Relaxed structures: R3m RbIO3(11-20) on Fd-3m Si(110)

3 cells of RbIO3(11-20) on 4 of Si(110), with [0001] along [1-10]; the film is strained by −0.7% and −0.9% in the plane and +0.5% along its normal. The learned potential PET-MAD placed the film on the substrate, for up to three pairs of terminations. DFT then relaxed up to 6 Å on each side of the interface, with the rest of the substrate held and the rest of the film rigid, and the same atoms of each slab alone.

The interface (8 H, 18 I, 54 O, 18 Rb and 96 Si atoms), relaxed in r2SCAN+rVV10:
194
Lattice="7.6806 0 0 0 10.862 0 0 0 56" pbc="T T F"
H 0.008 2.223 6.766
H 3.848 2.223 6.766
H 1.932 4.58 6.766
H 5.772 4.58 6.766
H 0.008 7.654 6.766
H 3.848 7.654 6.766
H 1.932 10.011 6.766
H 5.772 10.011 6.766
Si 1.927 0.02 7.981
Si 5.768 0.02 7.981
Si 0.008 1.355 7.982
Si 3.849 1.355 7.982
Si 1.927 5.451 7.981
Si 5.768 5.451 7.981
Si 0.008 6.786 7.982
Si 3.849 6.786 7.982
Si 0.006 2.723 9.882
Si 3.846 2.723 9.882
Si 1.927 4.077 9.88
Si 5.767 4.077 9.88
Si 0.006 8.154 9.882
Si 3.846 8.154 9.882
Si 1.927 9.508 9.88
Si 5.767 9.508 9.88
Si 1.922 0.004 11.796
Si 5.763 0.004 11.796
Si 0.004 1.359 11.794
Si 3.844 1.359 11.794
Si 1.922 5.435 11.796
Si 5.763 5.435 11.796
Si 0.004 6.79 11.794
Si 3.844 6.79 11.794
Si 0 2.716 13.709
Si 3.84 2.716 13.709
Si 1.92 4.073 13.709
Si 5.76 4.073 13.709
Si 0 8.146 13.709
Si 3.84 8.146 13.709
Si 1.92 9.504 13.709
Si 5.76 9.504 13.709
Si 1.92 0 15.629
Si 5.76 0 15.629
Si 0 1.358 15.629
Si 3.84 1.358 15.629
Si 1.92 5.431 15.629
Si 5.76 5.431 15.629
Si 0 6.789 15.629
Si 3.84 6.789 15.629
Si 0 2.716 17.549
Si 3.84 2.716 17.549
Si 1.92 4.073 17.549
Si 5.76 4.073 17.549
Si 0 8.146 17.549
Si 3.84 8.146 17.549
Si 1.92 9.504 17.549
Si 5.76 9.504 17.549
Si 1.92 0 19.469
Si 5.76 0 19.469
Si 0 1.358 19.469
Si 3.84 1.358 19.469
Si 1.92 5.431 19.469
Si 5.76 5.431 19.469
Si 0 6.789 19.469
Si 3.84 6.789 19.469
Si 0 2.716 21.389
Si 3.84 2.716 21.389
Si 1.92 4.073 21.389
Si 5.76 4.073 21.389
Si 0 8.146 21.389
Si 3.84 8.146 21.389
Si 1.92 9.504 21.389
Si 5.76 9.504 21.389
Si 1.92 0 23.31
Si 5.76 0 23.31
Si 0 1.358 23.31
Si 3.84 1.358 23.31
Si 1.92 5.431 23.31
Si 5.76 5.431 23.31
Si 0 6.789 23.31
Si 3.84 6.789 23.31
Si 1.964 3.953 25.143
Si 7.642 8.267 25.137
Si 5.739 3.991 25.198
Si 3.832 8.222 25.203
Si 3.857 2.582 25.315
Si 0.01 2.659 25.292
Si 1.909 9.581 25.29
Si 5.73 9.614 25.285
Si 0 6.713 26.82
Si 1.922 5.418 26.905
Si 5.704 5.449 27.043
Si 3.802 6.819 27.061
Si 0.003 1.448 27.349
Si 1.887 10.833 27.339
Si 5.833 10.846 27.33
Si 3.817 1.392 27.425
Si 5.595 3.91 28.777
Si 0.308 7.502 28.935
Si 1.39 4.554 28.979
Si 4.016 8.141 29.004
Si 6.118 9.192 29.113
Si 1.876 9.239 29.178
Si 7.556 2.783 29.38
Si 3.464 3.067 29.361
O 0.819 6.037 29.704
O 6.263 10.069 30.457
O 1.607 10.008 30.641
O 3.497 2.193 30.723
I 4.606 6.571 30.896
I 0.184 10.55 31.941
O 2.95 4.471 32.289
Rb 4.056 10.204 32.276
I 2.208 2.855 32.536
Rb 5.844 3.268 32.498
Rb 1.179 6.556 32.481
O 7.566 8.939 32.638
O 1.522 0.201 33.052
O 3.455 2.187 33.663
O 0.909 3.436 33.815
O 6.123 0.388 33.929
O 6.713 5.495 33.909
O 3.523 7.663 33.94
Rb 6.384 8.259 35.254
I 5.238 1.069 35.391
O 5.997 2.71 35.42
Rb 3.798 4.765 35.435
I 7.667 4.78 35.397
O 1.115 6.229 35.4
I 2.704 8.351 35.397
O 3.558 9.954 35.462
Rb 1.278 1.165 35.652
O 6.188 0.257 36.715
O 1.067 3.877 36.715
O 3.627 7.498 36.715
O 3.624 2.07 37.234
O 6.184 5.691 37.234
O 1.064 9.312 37.234
O 0.867 0.99 38.561
I 2.704 2.934 38.563
Rb 6.431 2.946 38.563
O 3.427 4.611 38.561
Rb 1.31 6.567 38.563
I 5.264 6.555 38.563
O 5.988 8.231 38.561
I 0.143 10.175 38.563
Rb 3.871 10.188 38.563
O 3.627 2.067 39.887
O 6.188 5.688 39.887
O 1.067 9.309 39.887
O 6.184 0.26 40.406
O 1.064 3.88 40.406
O 3.624 7.501 40.406
Rb 1.31 1.136 41.736
I 5.264 1.124 41.735
O 5.988 2.8 41.734
I 0.143 4.744 41.735
Rb 3.871 4.757 41.736
O 0.867 6.421 41.734
I 2.704 8.365 41.735
Rb 6.431 8.377 41.736
O 3.427 10.041 41.734
O 6.188 0.257 43.06
O 1.067 3.877 43.06
O 3.627 7.498 43.06
O 3.624 2.07 43.578
O 6.184 5.691 43.578
O 1.064 9.312 43.578
O 1.01 0.909 44.91
I 2.703 2.91 44.925
Rb 6.401 2.911 44.909
O 3.571 4.529 44.91
Rb 1.281 6.531 44.909
I 5.263 6.531 44.925
O 6.131 8.15 44.91
I 0.142 10.152 44.925
Rb 3.841 10.152 44.909
O 3.535 2.169 46.38
O 6.095 5.79 46.38
O 0.975 9.41 46.38
O 5.991 0.36 46.541
O 0.87 3.98 46.541
O 3.43 7.601 46.541
Rb 1.394 1.084 48.022
Rb 3.954 4.705 48.022
Rb 6.515 8.326 48.022
O 6.19 2.694 48.091
O 1.07 6.315 48.091
O 3.63 9.935 48.091
I 5.432 1.022 48.151
I 0.312 4.643 48.151
I 2.872 8.263 48.151
O 6.583 0.131 49.23
O 1.462 3.752 49.23
O 4.022 7.372 49.23

The strained slab of R3m RbIO3(11-20) alone (18 I, 54 O and 18 Rb atoms), relaxed in r2SCAN+rVV10:
90
Lattice="7.6806 0 0 0 10.862 0 0 0 32" pbc="T T F"
O 4.002 1.932 6.948
O 6.561 5.552 6.947
O 1.441 9.173 6.947
I 2.869 2.825 8.016
I 5.429 6.445 8.016
I 0.308 10.066 8.016
O 1.08 0.855 8.076
Rb 6.508 2.875 8.13
O 3.64 4.475 8.075
Rb 1.387 6.496 8.13
O 6.2 8.096 8.075
Rb 3.947 10.116 8.13
O 3.428 2.165 9.61
O 5.988 5.786 9.61
O 0.868 9.406 9.609
O 6.085 0.332 9.781
O 0.965 3.953 9.781
O 3.525 7.573 9.781
I 5.264 1.073 11.226
O 6.134 2.673 11.232
I 0.144 4.694 11.226
O 1.014 6.294 11.233
I 2.704 8.315 11.226
O 3.574 9.914 11.233
Rb 1.289 1.081 11.256
Rb 3.849 4.702 11.256
Rb 6.409 8.322 11.256
O 6.178 0.243 12.566
O 1.058 3.864 12.566
O 3.618 7.485 12.566
O 3.615 2.057 13.085
O 6.175 5.677 13.085
O 1.054 9.298 13.085
O 0.858 0.976 14.413
I 2.695 2.92 14.414
Rb 6.422 2.933 14.415
O 3.418 4.597 14.413
I 5.255 6.541 14.414
Rb 1.301 6.553 14.415
O 5.978 8.218 14.413
I 0.134 10.162 14.414
Rb 3.862 10.174 14.415
O 3.618 2.054 15.739
O 6.178 5.674 15.739
O 1.058 9.295 15.739
O 6.175 0.246 16.258
O 1.054 3.867 16.258
O 3.615 7.487 16.258
Rb 1.301 1.122 17.587
I 5.255 1.11 17.587
O 5.978 2.787 17.585
I 0.134 4.731 17.587
Rb 3.862 4.743 17.587
O 0.858 6.407 17.585
I 2.695 8.351 17.587
Rb 6.422 8.364 17.587
O 3.418 10.028 17.585
O 6.178 0.243 18.911
O 1.058 3.864 18.911
O 3.618 7.485 18.911
O 3.615 2.057 19.43
O 6.175 5.677 19.43
O 1.054 9.298 19.43
O 1.001 0.895 20.762
I 2.693 2.897 20.777
Rb 6.392 2.897 20.761
O 3.561 4.516 20.762
Rb 1.272 6.518 20.761
I 5.254 6.517 20.777
O 6.122 8.137 20.762
I 0.133 10.138 20.777
Rb 3.832 10.138 20.761
O 3.526 2.155 22.232
O 6.086 5.776 22.232
O 0.966 9.397 22.232
O 5.981 0.346 22.392
O 0.861 3.967 22.392
O 3.421 7.587 22.392
Rb 1.385 1.071 23.873
O 6.181 2.681 23.942
Rb 3.945 4.691 23.873
O 1.06 6.301 23.942
Rb 6.505 8.312 23.873
O 3.621 9.922 23.942
I 5.423 1.008 24.003
I 0.302 4.629 24.003
I 2.863 8.25 24.003
O 6.574 0.117 25.081
O 1.453 3.738 25.081
O 4.013 7.359 25.081
